Relaxed structures from a DFT study of MeCN adsorbed on hydroxylated α-Al2O3(0001), with 15.3 bridging OH per nm²

They can include metastable forms and reference structures, such as a clean host or a free molecule. Learned potentials proposed many of the starting structures, and made any amorphous part.

The free adsorbate (C2H3N), relaxed in r2SCAN+rVV10:
6
C2H3N
C -0.486 -0.009 0.03
C 0.96 0.017 -0.06
N 2.109 0.038 -0.132
H -0.88 -0.878 -0.495
H -0.796 -0.06 1.073
H -0.907 0.891 -0.417

A slab (Al49C2H24NO84), relaxed in r2SCAN+rVV10 with the first 35 atoms held:
160
Lattice="12.5758 0 0 -6.2879 10.891 0 0 0 28" pbc="T T F"
Al 0.001 0 5
Al 8.085 1.556 5
Al 3.594 3.112 5
Al -0.897 4.668 5
Al 7.187 6.224 5
Al 2.696 7.78 5
Al -1.796 9.335 5
O 11.002 0.59 5.137
O 1.299 1.069 5.137
O 3.871 1.453 5.137
O 6.511 2.146 5.137
O 9.383 2.625 5.137
O -0.621 3.009 5.137
O 2.019 3.702 5.137
O 4.892 4.181 5.137
O 7.464 4.565 5.137
O -2.472 5.258 5.137
O 0.401 5.737 5.137
O 2.972 6.121 5.137
O 5.612 6.814 5.137
O -4.091 7.293 5.137
O -1.519 7.677 5.137
O 1.121 8.369 5.137
O 3.994 8.848 5.137
O 6.565 9.233 5.137
O -3.37 9.925 5.137
O -0.498 10.404 5.137
O 2.074 10.789 5.137
Al 5.391 1.038 6.002
Al 0.899 2.594 6.002
Al 8.984 4.149 6.002
Al 4.492 5.705 6.002
Al 0.001 7.261 6.002
Al -4.49 8.817 6.002
Al 3.594 10.373 6.002
Al 2.696 0.519 6.28
Al 10.78 2.076 6.281
Al 6.289 3.632 6.28
Al 1.796 5.187 6.282
Al -2.693 6.742 6.281
Al 5.39 8.298 6.282
Al 0.899 9.853 6.281
O 4.276 0.066 7.281
O 6.79 0.559 7.278
O 9.598 0.932 7.28
O -0.217 1.619 7.279
O 2.297 2.114 7.279
O 5.106 2.489 7.278
O 7.868 3.177 7.28
O 10.381 3.671 7.276
O 0.615 4.043 7.28
O 3.377 4.733 7.282
O 5.891 5.228 7.278
O 8.699 5.601 7.277
O -1.114 6.29 7.278
O 1.4 6.783 7.278
O 4.208 7.156 7.281
O 6.97 7.846 7.281
O -3.092 8.34 7.279
O -0.282 8.713 7.279
O 2.479 9.4 7.283
O 4.992 9.893 7.28
O -4.774 10.268 7.279
Al 0.001 -0.001 8.146
Al 8.087 1.555 8.149
Al 3.593 3.11 8.148
Al 7.189 6.222 8.15
Al -0.898 4.667 8.154
Al 2.695 7.777 8.156
Al -1.793 9.334 8.152
Al 5.388 1.037 8.61
Al 0.892 2.595 8.612
Al 8.985 4.151 8.61
Al 4.488 5.708 8.612
Al -0.002 7.26 8.612
Al -4.49 8.818 8.611
Al 3.591 10.371 8.614
O 8.363 0.119 9.47
O 11.182 0.477 9.476
O 1.109 0.965 9.467
O 3.872 1.679 9.463
O 6.695 2.034 9.464
O 9.194 2.518 9.465
O -0.634 3.221 9.455
O 2.207 3.585 9.474
O 4.713 4.077 9.462
O 7.466 4.79 9.46
O -2.285 5.145 9.462
O 0.212 5.631 9.459
O 2.971 6.342 9.468
O 5.798 6.701 9.47
O 8.302 7.189 9.466
O -1.521 7.903 9.462
O 1.305 8.257 9.47
O 3.807 8.743 9.472
O 6.565 9.455 9.464
O -3.188 9.818 9.47
O -0.684 10.301 9.467
Al 2.695 0.529 10.387
Al 10.769 2.077 10.392
Al 6.3 3.633 10.38
Al 1.79 5.181 10.4
Al -2.684 6.735 10.385
Al 5.389 8.294 10.387
Al 0.898 9.849 10.389
Al 12.564 0.01 10.71
Al 8.055 1.572 10.716
Al 3.596 3.141 10.714
Al -0.903 4.677 10.727
Al 7.171 6.246 10.721
Al 2.67 7.791 10.732
Al -1.823 9.358 10.723
O 6.934 0.442 11.611
H 4.829 0.599 11.645
O 9.582 1.12 11.61
O -0.392 1.553 11.572
O 2.467 2.026 11.623
O 5.13 2.655 11.563
O 7.668 3.1 11.622
H 0.797 3.288 11.61
O -2.048 3.558 11.6
H 8.424 3.712 11.633
O 0.635 4.245 11.591
O 3.194 4.658 11.629
O 6.048 5.112 11.61
H 3.94 5.281 11.644
O 8.71 5.767 11.567
O -1.316 6.204 11.62
O 1.526 6.662 11.59
H -0.553 6.807 11.649
O 4.216 7.323 11.572
O 6.769 7.766 11.629
O -2.941 8.22 11.612
H 7.527 8.375 11.647
O -0.282 8.883 11.571
O 2.269 9.315 11.636
O 5.157 9.776 11.626
O -4.761 10.443 11.571
O -2.22 10.885 11.629
H 3.021 9.929 11.672
H 7.341 0.158 12.433
H 2.89 1.714 12.427
H 6.456 4.822 12.429
H 1.816 6.32 12.437
H -2.534 7.929 12.431
H 5.58 9.452 12.425
H -0.626 1.523 12.503
H 9.639 1.501 12.489
H 5.309 2.917 12.465
H -1.744 3.4 12.499
H 8.88 6.025 12.472
H 4.373 7.584 12.479
H -0.116 9.151 12.474
H -4.583 10.705 12.474
H 2.012 4.093 13.569
N -0.688 2.66 14.281
C 0.26 3.312 14.378
C 1.45 4.118 14.508
H 1.16 5.151 14.706
H 2.06 3.753 15.335

A slab (Al49C2H24NO84), relaxed in r2SCAN+rVV10 with the first 35 atoms held:
160
Lattice="12.5758 0 0 -6.2879 10.891 0 0 0 28" pbc="T T F"
Al 0.001 0 5
Al 8.085 1.556 5
Al 3.594 3.112 5
Al -0.897 4.668 5
Al 7.187 6.224 5
Al 2.696 7.78 5
Al -1.796 9.335 5
O 11.002 0.59 5.137
O 1.299 1.069 5.137
O 3.871 1.453 5.137
O 6.511 2.146 5.137
O 9.383 2.625 5.137
O -0.621 3.009 5.137
O 2.019 3.702 5.137
O 4.892 4.181 5.137
O 7.464 4.565 5.137
O -2.472 5.258 5.137
O 0.401 5.737 5.137
O 2.972 6.121 5.137
O 5.612 6.814 5.137
O -4.091 7.293 5.137
O -1.519 7.677 5.137
O 1.121 8.369 5.137
O 3.994 8.848 5.137
O 6.565 9.233 5.137
O -3.37 9.925 5.137
O -0.498 10.404 5.137
O 2.074 10.789 5.137
Al 5.391 1.038 6.002
Al 0.899 2.594 6.002
Al 8.984 4.149 6.002
Al 4.492 5.705 6.002
Al 0.001 7.261 6.002
Al -4.49 8.817 6.002
Al 3.594 10.373 6.002
Al 2.696 0.519 6.281
Al 10.78 2.075 6.28
Al 6.288 3.631 6.281
Al 1.797 5.186 6.281
Al -2.694 6.743 6.281
Al 5.391 8.298 6.281
Al 0.898 9.854 6.281
O 4.276 0.066 7.279
O 6.79 0.559 7.277
O 9.598 0.933 7.281
O -0.219 1.62 7.282
O 2.296 2.115 7.277
O 5.106 2.489 7.279
O 7.869 3.178 7.28
O 10.382 3.671 7.278
O 0.614 4.044 7.277
O 3.378 4.733 7.28
O 5.891 5.226 7.278
O 8.7 5.6 7.28
O -1.114 6.288 7.28
O 1.399 6.783 7.279
O 4.208 7.157 7.279
O 6.97 7.844 7.28
O -3.092 8.337 7.277
O -0.283 8.712 7.279
O 2.479 9.401 7.282
O 4.992 9.896 7.28
O -4.775 10.267 7.277
Al 8.084 1.556 8.147
Al 3.593 3.11 8.154
Al -0.896 4.666 8.15
Al 7.187 6.222 8.15
Al 2.696 7.777 8.151
Al -1.796 9.334 8.151
Al -6.284 10.89 8.151
Al 5.383 1.038 8.613
Al 0.898 2.593 8.612
Al 8.98 4.152 8.611
Al 4.489 5.703 8.611
Al -0.002 7.263 8.612
Al -4.491 8.817 8.611
Al 3.59 10.373 8.611
O 8.364 0.122 9.469
O 11.177 0.473 9.484
O 1.108 0.959 9.459
O 3.864 1.676 9.463
O 6.695 2.034 9.464
O 9.199 2.523 9.467
O -0.622 3.233 9.463
O 2.203 3.593 9.462
O 4.704 4.075 9.467
O 7.461 4.787 9.465
O -2.288 5.145 9.47
O 0.215 5.633 9.465
O 2.972 6.346 9.463
O 5.796 6.7 9.467
O 8.298 7.186 9.466
O -1.52 7.9 9.463
O 1.306 8.258 9.47
O 3.807 8.746 9.468
O 6.561 9.453 9.461
O -3.186 9.812 9.463
O -0.681 10.299 9.463
Al 2.695 0.515 10.4
Al 10.783 2.076 10.384
Al 6.284 3.628 10.389
Al 1.801 5.184 10.385
Al -2.693 6.742 10.388
Al 5.39 8.294 10.375
Al 0.897 9.852 10.389
Al 12.563 0.016 10.721
Al 8.059 1.575 10.711
Al 3.567 3.124 10.73
Al -0.917 4.694 10.721
Al 7.165 6.24 10.722
Al 2.673 7.8 10.723
Al -1.819 9.358 10.72
O 6.939 0.444 11.608
O 9.592 1.128 11.61
O -0.415 1.547 11.619
O 2.423 2.003 11.583
H 0.354 2.145 11.627
O 5.114 2.652 11.562
O 7.663 3.097 11.628
O -2.029 3.555 11.627
H 8.403 3.727 11.642
O 0.622 4.215 11.567
O 3.169 4.651 11.628
O 6.037 5.112 11.608
O 8.706 5.761 11.567
O -1.322 6.212 11.628
O 1.552 6.667 11.61
O 4.218 7.327 11.566
O 6.771 7.767 11.625
O -2.949 8.223 11.601
H 7.532 8.374 11.636
O -0.279 8.879 11.569
O 2.273 9.32 11.634
O 5.168 9.771 11.643
O -4.765 10.433 11.566
O -2.222 10.873 11.62
H 4.805 0.611 11.66
H 3.927 5.26 11.651
H -0.573 6.831 11.654
H 3.023 9.935 11.669
H 7.339 0.161 12.433
H 9.638 1.602 12.442
H -1.563 3.263 12.416
H 6.417 4.825 12.442
H 1.947 6.377 12.435
H -2.574 7.958 12.444
H 5.662 9.399 12.38
H 2.632 1.765 12.491
H 5.272 2.868 12.48
H 0.801 4.465 12.473
H 8.878 6.018 12.473
H 4.378 7.598 12.469
H -0.126 9.152 12.473
H -4.585 10.691 12.474
H 11.092 0.308 13.551
N 1.462 0.899 14.383
C 11.465 0.565 14.546
C 0.319 0.761 14.465
H 10.983 1.483 14.888
H 4.946 10.657 15.252

A slab (Al49C2H24NO84), relaxed in r2SCAN+rVV10 with the first 35 atoms held:
160
Lattice="12.5758 0 0 -6.2879 10.891 0 0 0 28" pbc="T T F"
Al 0.001 0 5
Al 8.085 1.556 5
Al 3.594 3.112 5
Al -0.897 4.668 5
Al 7.187 6.224 5
Al 2.696 7.78 5
Al -1.796 9.335 5
O 11.002 0.59 5.137
O 1.299 1.069 5.137
O 3.871 1.453 5.137
O 6.511 2.146 5.137
O 9.383 2.625 5.137
O -0.621 3.009 5.137
O 2.019 3.702 5.137
O 4.892 4.181 5.137
O 7.464 4.565 5.137
O -2.472 5.258 5.137
O 0.401 5.737 5.137
O 2.972 6.121 5.137
O 5.612 6.814 5.137
O -4.091 7.293 5.137
O -1.519 7.677 5.137
O 1.121 8.369 5.137
O 3.994 8.848 5.137
O 6.565 9.233 5.137
O -3.37 9.925 5.137
O -0.498 10.404 5.137
O 2.074 10.789 5.137
Al 5.391 1.038 6.002
Al 0.899 2.594 6.002
Al 8.984 4.149 6.002
Al 4.492 5.705 6.002
Al 0.001 7.261 6.002
Al -4.49 8.817 6.002
Al 3.594 10.373 6.002
Al 2.695 0.519 6.281
Al 10.78 2.075 6.281
Al 6.289 3.631 6.281
Al 1.798 5.187 6.281
Al -2.695 6.743 6.281
Al 5.391 8.299 6.281
Al 0.899 9.855 6.28
O 4.276 0.066 7.28
O 6.789 0.56 7.278
O 9.597 0.933 7.277
O -0.215 1.622 7.28
O 2.298 2.115 7.278
O 5.107 2.489 7.28
O 7.868 3.177 7.281
O 10.382 3.671 7.279
O 0.615 4.046 7.279
O 3.377 4.733 7.281
O 5.891 5.226 7.277
O 8.7 5.6 7.279
O -1.114 6.29 7.282
O 1.399 6.784 7.281
O 4.208 7.155 7.277
O 6.971 7.845 7.279
O -3.091 8.338 7.277
O -0.283 8.713 7.281
O 2.476 9.4 7.282
O 4.991 9.894 7.277
O -4.775 10.268 7.279
Al 8.087 1.555 8.15
Al -1.796 9.335 8.147
Al 3.595 3.11 8.151
Al -0.897 4.666 8.151
Al 7.187 6.223 8.151
Al 2.699 7.778 8.151
Al -6.288 10.889 8.154
Al 5.387 1.041 8.611
Al 0.896 2.591 8.611
Al 8.981 4.152 8.612
Al 4.492 5.706 8.611
Al -0.003 7.262 8.611
Al -4.498 8.818 8.613
Al 3.593 10.373 8.612
O 8.361 0.122 9.463
O 11.186 0.482 9.462
O 1.111 0.964 9.467
O 3.868 1.675 9.465
O 6.695 2.033 9.47
O 9.198 2.522 9.465
O -0.621 3.235 9.463
O 2.203 3.589 9.467
O 4.705 4.075 9.466
O 7.463 4.788 9.463
O -2.287 5.147 9.47
O 0.214 5.635 9.469
O 2.968 6.342 9.462
O 5.797 6.701 9.463
O 8.301 7.187 9.463
O -1.517 7.901 9.469
O 1.296 8.252 9.485
O 3.803 8.738 9.459
O 6.559 9.456 9.463
O -3.186 9.814 9.465
O -0.682 10.303 9.467
Al 2.691 0.517 10.389
Al 10.784 2.073 10.385
Al 6.29 3.631 10.388
Al 1.797 5.183 10.376
Al -2.696 6.741 10.389
Al 5.39 8.295 10.4
Al 0.902 9.856 10.383
Al 12.55 0.013 10.73
Al 8.066 1.583 10.72
Al 3.572 3.129 10.722
Al -0.919 4.689 10.723
Al 7.164 6.247 10.72
Al 2.682 7.796 10.722
Al -1.822 9.355 10.711
O 6.954 0.444 11.627
H 4.811 0.616 11.642
O 9.605 1.105 11.568
O -0.423 1.54 11.628
O 2.444 2.001 11.608
O 5.113 2.65 11.568
O 7.661 3.1 11.628
O -2.041 3.556 11.61
O 0.625 4.217 11.567
O 3.178 4.656 11.626
O 6.034 5.112 11.601
H 3.94 5.262 11.637
O 8.704 5.768 11.569
O -1.32 6.209 11.635
O 1.576 6.661 11.645
O 4.218 7.322 11.567
O 6.761 7.762 11.62
O -2.942 8.224 11.608
O -0.287 8.907 11.608
O 2.282 9.328 11.618
O 5.118 9.783 11.582
H 3.051 9.926 11.623
O -4.767 10.432 11.562
O -2.217 10.876 11.628
H 0.334 2.148 11.651
H 8.41 3.72 11.654
H -0.571 6.825 11.67
H 7.499 8.391 11.66
H 7.421 0.15 12.414
H 2.823 1.715 12.442
H -1.644 3.266 12.435
H 6.409 4.847 12.444
H 2.071 6.289 12.382
H -2.542 7.941 12.434
H -0.239 9.375 12.443
H 9.784 1.357 12.473
H 5.285 2.908 12.473
H 0.782 4.491 12.47
H 8.858 6.039 12.473
H 4.401 7.58 12.474
H 5.324 9.547 12.491
H -4.609 10.647 12.48
H 1.233 8.102 13.574
N 4.186 8.711 14.377
C 1.607 8.442 14.544
C 3.04 8.601 14.457
H 1.143 9.399 14.79
H 1.354 7.721 15.322

A slab (Al49C2H24NO84), relaxed in r2SCAN+rVV10 with the first 35 atoms held:
160
Lattice="12.5758 0 0 -6.2879 10.891 0 0 0 28" pbc="T T F"
Al 0.001 0 5
Al 8.085 1.556 5
Al 3.594 3.112 5
Al -0.897 4.668 5
Al 7.187 6.224 5
Al 2.696 7.78 5
Al -1.796 9.335 5
O 11.002 0.59 5.137
O 1.299 1.069 5.137
O 3.871 1.453 5.137
O 6.511 2.146 5.137
O 9.383 2.625 5.137
O -0.621 3.009 5.137
O 2.019 3.702 5.137
O 4.892 4.181 5.137
O 7.464 4.565 5.137
O -2.472 5.258 5.137
O 0.401 5.737 5.137
O 2.972 6.121 5.137
O 5.612 6.814 5.137
O -4.091 7.293 5.137
O -1.519 7.677 5.137
O 1.121 8.369 5.137
O 3.994 8.848 5.137
O 6.565 9.233 5.137
O -3.37 9.925 5.137
O -0.498 10.404 5.137
O 2.074 10.789 5.137
Al 5.391 1.038 6.002
Al 0.899 2.594 6.002
Al 8.984 4.149 6.002
Al 4.492 5.705 6.002
Al 0.001 7.261 6.002
Al -4.49 8.817 6.002
Al 3.594 10.373 6.002
Al 2.696 0.519 6.281
Al 10.78 2.075 6.281
Al 6.288 3.631 6.281
Al 1.797 5.187 6.281
Al -2.694 6.743 6.281
Al 5.391 8.298 6.281
Al 0.898 9.854 6.281
O 4.276 0.066 7.279
O 6.79 0.559 7.277
O 9.598 0.933 7.281
O -0.219 1.621 7.282
O 2.296 2.115 7.277
O 5.106 2.489 7.279
O 7.869 3.178 7.28
O 10.382 3.671 7.278
O 0.614 4.045 7.277
O 3.378 4.733 7.28
O 5.891 5.227 7.278
O 8.7 5.6 7.28
O -1.114 6.289 7.28
O 1.399 6.783 7.279
O 4.208 7.157 7.279
O 6.97 7.844 7.28
O -3.092 8.337 7.277
O -0.283 8.712 7.279
O 2.479 9.401 7.282
O 4.992 9.896 7.28
O -4.775 10.267 7.277
Al 8.085 1.556 8.147
Al -0.896 4.666 8.15
Al 3.593 3.11 8.155
Al 7.187 6.222 8.151
Al 2.696 7.777 8.151
Al -1.796 9.334 8.151
Al -6.284 10.89 8.151
Al 5.383 1.038 8.613
Al 0.898 2.593 8.612
Al 8.98 4.152 8.611
Al 4.489 5.703 8.611
Al -0.002 7.263 8.612
Al -4.491 8.817 8.611
Al 3.59 10.374 8.611
O 8.364 0.122 9.469
O 11.177 0.473 9.485
O 1.108 0.959 9.459
O 3.864 1.676 9.463
O 6.695 2.034 9.464
O 9.199 2.524 9.467
O -0.622 3.234 9.463
O 2.203 3.593 9.463
O 4.704 4.075 9.467
O 7.461 4.787 9.465
O -2.288 5.145 9.47
O 0.215 5.633 9.465
O 2.972 6.346 9.463
O 5.796 6.7 9.467
O 8.298 7.186 9.466
O -1.52 7.9 9.463
O 1.306 8.259 9.47
O 3.807 8.747 9.469
O 6.561 9.454 9.461
O -3.186 9.812 9.463
O -0.681 10.299 9.463
Al 2.696 0.515 10.4
Al 10.783 2.076 10.383
Al 6.284 3.628 10.389
Al 1.801 5.185 10.385
Al -2.693 6.743 10.388
Al 5.39 8.295 10.376
Al 0.897 9.853 10.389
Al 12.563 0.016 10.722
Al 8.059 1.575 10.711
Al 3.567 3.124 10.73
Al -0.917 4.695 10.72
Al 7.165 6.241 10.722
Al 2.674 7.8 10.723
Al -1.819 9.358 10.72
O 6.939 0.445 11.608
O 9.593 1.128 11.609
O -0.414 1.548 11.618
O 2.423 2.003 11.583
H 0.356 2.146 11.624
O 5.114 2.652 11.562
O 7.664 3.097 11.628
O -2.028 3.555 11.627
H 8.403 3.728 11.642
O 0.622 4.216 11.568
O 3.17 4.651 11.628
O 6.037 5.112 11.608
O 8.706 5.761 11.568
O -1.322 6.212 11.628
O 1.552 6.667 11.61
O 4.218 7.328 11.567
O 6.771 7.768 11.626
O -2.949 8.223 11.601
H 7.532 8.374 11.637
O -0.279 8.879 11.569
O 2.273 9.32 11.635
O 5.168 9.772 11.645
O -4.764 10.434 11.566
O -2.222 10.873 11.62
H 4.805 0.611 11.66
H 3.927 5.26 11.651
H -0.573 6.832 11.654
H 3.023 9.936 11.67
H 7.339 0.162 12.434
H 9.64 1.601 12.441
H -1.56 3.262 12.414
H 6.416 4.826 12.442
H 1.949 6.378 12.435
H -2.575 7.959 12.444
H 5.663 9.401 12.383
H 2.634 1.764 12.49
H 5.272 2.868 12.48
H 0.8 4.471 12.473
H 8.878 6.019 12.473
H 4.377 7.6 12.47
H -0.125 9.152 12.473
H -4.584 10.69 12.474
H 11.087 0.319 13.569
N 1.468 0.893 14.38
C 11.461 0.658 14.539
C 0.321 0.799 14.458
H 11.008 1.621 14.779
H 4.907 10.834 15.319

A slab (Al49C2H24NO84), relaxed in r2SCAN+rVV10 with the first 35 atoms held:
160
Lattice="12.5758 0 0 -6.2879 10.891 0 0 0 28" pbc="T T F"
Al 0.001 0 5
Al 8.085 1.556 5
Al 3.594 3.112 5
Al -0.897 4.668 5
Al 7.187 6.224 5
Al 2.696 7.78 5
Al -1.796 9.335 5
O 11.002 0.59 5.137
O 1.299 1.069 5.137
O 3.871 1.453 5.137
O 6.511 2.146 5.137
O 9.383 2.625 5.137
O -0.621 3.009 5.137
O 2.019 3.702 5.137
O 4.892 4.181 5.137
O 7.464 4.565 5.137
O -2.472 5.258 5.137
O 0.401 5.737 5.137
O 2.972 6.121 5.137
O 5.612 6.814 5.137
O -4.091 7.293 5.137
O -1.519 7.677 5.137
O 1.121 8.369 5.137
O 3.994 8.848 5.137
O 6.565 9.233 5.137
O -3.37 9.925 5.137
O -0.498 10.404 5.137
O 2.074 10.789 5.137
Al 5.391 1.038 6.002
Al 0.899 2.594 6.002
Al 8.984 4.149 6.002
Al 4.492 5.705 6.002
Al 0.001 7.261 6.002
Al -4.49 8.817 6.002
Al 3.594 10.373 6.002
Al 2.695 0.52 6.282
Al 10.78 2.075 6.281
Al 6.289 3.631 6.282
Al 1.796 5.188 6.281
Al -2.693 6.742 6.28
Al 5.391 8.297 6.28
Al 0.899 9.854 6.28
O 4.271 0.07 7.287
O 6.786 0.559 7.277
O 9.598 0.933 7.279
O -0.213 1.618 7.282
O 2.298 2.114 7.286
O 5.1 2.486 7.286
O 7.869 3.175 7.28
O 10.385 3.668 7.278
O 0.614 4.042 7.279
O 3.376 4.734 7.279
O 5.893 5.226 7.275
O 8.703 5.599 7.278
O -1.115 6.29 7.276
O 1.399 6.785 7.274
O 4.211 7.157 7.276
O 6.974 7.843 7.28
O -3.092 8.342 7.279
O -0.285 8.715 7.276
O 2.48 9.402 7.278
O 4.993 9.893 7.275
O -4.773 10.27 7.283
Al 8.083 1.553 8.149
Al 7.192 6.219 8.149
Al -1.794 9.337 8.146
Al 6.287 10.887 8.146
Al 3.59 3.118 8.159
Al -0.896 4.668 8.155
Al 2.698 7.779 8.15
Al 5.378 1.043 8.617
Al 0.9 2.594 8.613
Al 8.987 4.145 8.612
Al 4.492 5.707 8.607
Al 0.002 7.263 8.606
Al -4.487 8.814 8.615
Al 3.588 10.371 8.609
O 0.213 5.633 9.449
O 2.974 6.359 9.449
O 8.358 0.122 9.46
O 11.185 0.47 9.465
O 1.109 0.968 9.491
O 3.854 1.679 9.5
O 6.692 2.034 9.466
O 9.198 2.516 9.468
O -0.617 3.212 9.47
O 2.202 3.6 9.472
O 4.709 4.075 9.457
O 7.468 4.785 9.461
O -2.278 5.129 9.467
O 5.803 6.695 9.463
O 8.309 7.183 9.467
O -1.522 7.897 9.455
O 1.308 8.266 9.457
O 3.81 8.745 9.464
O 6.56 9.445 9.455
O -3.188 9.817 9.484
O -0.689 10.3 9.466
Al 2.683 0.528 10.417
Al 10.78 2.062 10.39
Al 6.291 3.631 10.385
Al 1.799 5.229 10.382
Al -2.677 6.719 10.385
Al 5.391 8.277 10.383
Al 0.902 9.854 10.381
Al 8.061 1.578 10.72
Al 3.569 3.161 10.736
Al -0.879 4.662 10.733
Al 7.18 6.238 10.721
Al 2.677 7.814 10.728
Al -1.81 9.323 10.705
Al 6.252 10.865 10.709
O 6.925 0.45 11.601
H 4.877 0.586 11.613
O 9.596 1.093 11.568
O 5.115 2.66 11.56
O 7.664 3.097 11.627
O -2.012 3.536 11.615
H 8.413 3.717 11.649
O 0.666 4.318 11.611
O 3.204 4.712 11.589
O 6.049 5.112 11.602
H 3.948 5.336 11.604
O 8.719 5.755 11.566
O -1.305 6.195 11.609
O 1.524 6.707 11.572
H -0.536 6.79 11.639
O 4.216 7.312 11.557
O 6.769 7.755 11.624
O -2.925 8.212 11.621
H 7.516 8.376 11.65
O -0.268 8.878 11.553
O 2.273 9.336 11.624
O 5.129 9.748 11.601
H 3.022 9.957 11.646
O -4.777 10.406 11.566
O -2.171 10.862 11.628
O -0.456 1.467 11.659
H 0.359 1.981 11.703
H 1.133 3.472 11.728
N 2.408 2.052 11.797
H 7.303 0.165 12.436
H 6.423 4.829 12.439
H 1.767 6.341 12.424
H -2.51 7.905 12.432
H 5.503 9.475 12.441
H 9.764 1.356 12.472
H 5.282 2.886 12.474
H -1.629 3.287 12.459
H 8.889 6.008 12.473
H 4.388 7.533 12.471
H -0.079 9.079 12.468
H -4.682 10.621 12.496
H 3.43 0.292 12.943
C 2.49 1.92 13.069
O 2.928 0.801 13.672
H 2.241 3.946 13.669
C 2.065 2.951 14.072
H 0.99 2.849 14.247
H 2.578 2.804 15.021

A slab (Al49H21O84), relaxed in r2SCAN+rVV10 with the first 35 atoms held:
154
Lattice="12.5758 0 0 -6.2879 10.891 0 0 0 24" pbc="T T F"
Al 0.001 0 5
Al 8.085 1.556 5
Al 3.594 3.112 5
Al -0.897 4.668 5
Al 7.187 6.224 5
Al 2.696 7.78 5
Al -1.796 9.335 5
O 11.002 0.59 5.137
O 1.299 1.069 5.137
O 3.871 1.453 5.137
O 6.511 2.146 5.137
O 9.383 2.625 5.137
O -0.621 3.009 5.137
O 2.019 3.702 5.137
O 4.892 4.181 5.137
O 7.464 4.565 5.137
O -2.472 5.258 5.137
O 0.401 5.737 5.137
O 2.972 6.121 5.137
O 5.612 6.814 5.137
O -4.091 7.293 5.137
O -1.519 7.677 5.137
O 1.121 8.369 5.137
O 3.994 8.848 5.137
O 6.565 9.233 5.137
O -3.37 9.925 5.137
O -0.498 10.404 5.137
O 2.074 10.789 5.137
Al 5.391 1.038 6.002
Al 0.899 2.594 6.002
Al 8.984 4.149 6.002
Al 4.492 5.705 6.002
Al 0.001 7.261 6.002
Al -4.49 8.817 6.002
Al 3.594 10.373 6.002
Al 2.696 0.519 6.28
Al 10.78 2.076 6.28
Al 6.288 3.632 6.28
Al 1.797 5.188 6.283
Al -2.693 6.743 6.281
Al 5.39 8.297 6.282
Al 0.899 9.853 6.281
O 4.276 0.065 7.28
O 6.79 0.558 7.278
O 9.598 0.933 7.281
O -0.218 1.618 7.281
O 2.296 2.112 7.279
O 5.106 2.488 7.276
O 7.869 3.177 7.28
O 10.382 3.67 7.278
O 0.613 4.041 7.28
O 3.377 4.734 7.278
O 5.892 5.229 7.276
O 8.7 5.601 7.278
O -1.115 6.289 7.279
O 1.399 6.783 7.278
O 4.208 7.158 7.281
O 6.971 7.846 7.281
O -3.092 8.34 7.278
O -0.282 8.713 7.278
O 2.479 9.401 7.284
O 4.991 9.895 7.281
O -4.775 10.27 7.28
Al 0 -0.001 8.144
Al 8.086 1.556 8.144
Al 3.593 3.112 8.148
Al 7.188 6.223 8.149
Al -0.898 4.667 8.155
Al 2.694 7.776 8.159
Al -1.792 9.333 8.153
Al 5.385 1.037 8.609
Al 0.896 2.597 8.615
Al 8.985 4.153 8.609
Al 4.486 5.709 8.612
Al -0.001 7.259 8.614
Al -4.488 8.817 8.612
Al 3.588 10.369 8.614
O 8.364 0.121 9.473
O 11.174 0.475 9.485
O 1.1 0.968 9.478
O 3.87 1.679 9.462
O 6.694 2.035 9.46
O 9.195 2.522 9.469
O -0.628 3.21 9.467
O 2.207 3.59 9.464
O 4.715 4.076 9.454
O 7.465 4.79 9.46
O -2.283 5.137 9.466
O 0.213 5.626 9.458
O 2.97 6.346 9.465
O 5.799 6.702 9.467
O 8.303 7.188 9.466
O -1.521 7.903 9.461
O 1.305 8.258 9.47
O 3.806 8.745 9.474
O 6.563 9.456 9.463
O -3.189 9.819 9.47
O -0.684 10.301 9.467
Al 2.699 0.532 10.394
Al 10.769 2.077 10.386
Al 6.292 3.635 10.38
Al 1.795 5.181 10.413
Al -2.681 6.734 10.384
Al 5.387 8.293 10.383
Al 0.896 9.847 10.392
Al -0.003 0.007 10.706
Al 8.045 1.571 10.705
Al 3.591 3.145 10.713
Al -0.889 4.679 10.728
Al 7.172 6.246 10.72
Al 2.667 7.787 10.738
Al -1.824 9.359 10.725
O 6.929 0.444 11.608
O 9.562 1.151 11.647
O 2.44 2.035 11.592
O 5.124 2.656 11.561
O 7.665 3.101 11.621
O -2.024 3.554 11.625
H 8.404 3.734 11.628
O 0.636 4.261 11.608
O 3.198 4.662 11.61
O 6.045 5.115 11.604
H 3.942 5.284 11.632
O 8.711 5.76 11.565
O -1.317 6.205 11.614
O 1.524 6.664 11.589
O 4.22 7.327 11.566
O 6.771 7.768 11.627
O -2.942 8.218 11.612
H 7.535 8.371 11.642
O -0.284 8.884 11.569
O 2.265 9.314 11.638
O 5.163 9.777 11.635
O -4.757 10.439 11.569
O -2.225 10.886 11.629
H 4.817 0.607 11.658
O -0.438 1.507 11.655
H 0.857 3.322 11.7
H -0.554 6.806 11.652
H 3.022 9.919 11.689
H 7.334 0.162 12.431
H 11.641 1.185 12.412
H 9.515 1.691 12.441
H 6.43 4.833 12.437
H 1.764 6.303 12.445
H -2.535 7.928 12.432
H 5.603 9.419 12.411
H 2.773 1.792 12.458
H 5.281 2.922 12.466
H -1.575 3.374 12.455
H 8.888 6.013 12.47
H 4.377 7.547 12.483
H -0.113 9.131 12.477
H -4.57 10.691 12.472
